Relaxed structures from a DFT study of the bcc W(110) / 2 atomic planes of bcc Ta(110) / bcc W(110) junction

They can include metastable forms and reference structures, such as a clean host or a free molecule. Learned potentials proposed many of the starting structures, and made any amorphous part.

The stack (Ta8W40), relaxed in r2SCAN under constraints:
48
Lattice="5.5673 0 0 -1.8558 5.2489 0 0 0 38" pbc="T T F"
W 0.928 1.312 6.5
W 3.712 1.312 6.5
W 0 3.937 6.5
W 2.784 3.937 6.5
W 0 0 8.715
W 2.784 0 8.715
W -0.928 2.624 8.715
W 1.856 2.624 8.715
W 0.928 1.312 10.934
W 3.711 1.312 10.934
W 0 3.937 10.934
W 2.784 3.937 10.934
W 0 0 13.141
W 2.784 0 13.141
W -0.928 2.624 13.141
W 1.856 2.624 13.141
W 0.928 1.312 15.338
W 3.712 1.312 15.338
W 0 3.937 15.338
W 2.784 3.937 15.338
Ta 0 0 17.62
Ta 2.784 0 17.62
Ta -0.928 2.624 17.62
Ta 1.856 2.624 17.62
Ta 0.928 1.312 20.029
Ta 3.711 1.312 20.029
Ta 0 3.937 20.029
Ta 2.784 3.937 20.029
W 0 0 22.311
W 2.784 0 22.311
W -0.928 2.624 22.311
W 1.856 2.624 22.311
W 0.928 1.312 24.508
W 3.712 1.312 24.508
W 0 3.937 24.508
W 2.784 3.937 24.508
W 0 0 26.715
W 2.783 0 26.715
W -0.928 2.625 26.715
W 1.856 2.624 26.715
W 0.928 1.312 28.934
W 3.712 1.312 28.934
W 0 3.937 28.934
W 2.784 3.937 28.934
W 0 0 31.149
W 2.784 0 31.149
W -0.928 2.624 31.149
W 1.856 2.624 31.149

One of the parted halves (Ta8W20), relaxed in r2SCAN with the first 8 atoms held:
28
Lattice="5.5673 0 0 -1.8558 5.2489 0 0 0 38" pbc="T T F"
W 0.928 1.312 6.5
W 3.712 1.312 6.5
W 0 3.937 6.5
W 2.784 3.937 6.5
W 0 0 8.715
W 2.784 0 8.715
W -0.928 2.624 8.715
W 1.856 2.624 8.715
W 0.928 1.313 10.936
W 3.712 1.313 10.936
W 0 3.937 10.936
W 2.784 3.937 10.936
W 0.001 0.001 13.144
W 2.784 0.001 13.144
W -0.927 2.625 13.144
W 1.856 2.625 13.144
W 0.929 1.313 15.342
W 3.712 1.313 15.342
W 0.001 3.938 15.343
W 2.784 3.938 15.342
Ta 0.001 0.001 17.619
Ta 2.784 0.001 17.619
Ta -0.927 2.626 17.619
Ta 1.856 2.626 17.619
Ta 0.928 1.314 19.964
Ta 3.712 1.313 19.964
Ta 0.001 3.939 19.964
Ta 2.785 3.938 19.964

One of the parted halves (W20), relaxed in r2SCAN with the first 8 atoms held:
20
Lattice="5.5673 0 0 -1.8558 5.2489 0 0 0 38" pbc="T T F"
W 0.928 1.312 28.934
W 3.712 1.312 28.934
W 0 3.937 28.934
W 2.784 3.937 28.934
W 0 0 31.149
W 2.784 0 31.149
W -0.928 2.624 31.149
W 1.856 2.624 31.149
W 0 0.002 22.372
W 2.784 0.002 22.372
W -0.928 2.626 22.373
W 1.856 2.626 22.372
W 0.928 1.313 24.495
W 3.712 1.314 24.495
W 0 3.938 24.495
W 2.784 3.938 24.495
W 0 0.001 26.719
W 2.784 0 26.718
W -0.928 2.625 26.718
W 1.856 2.625 26.718
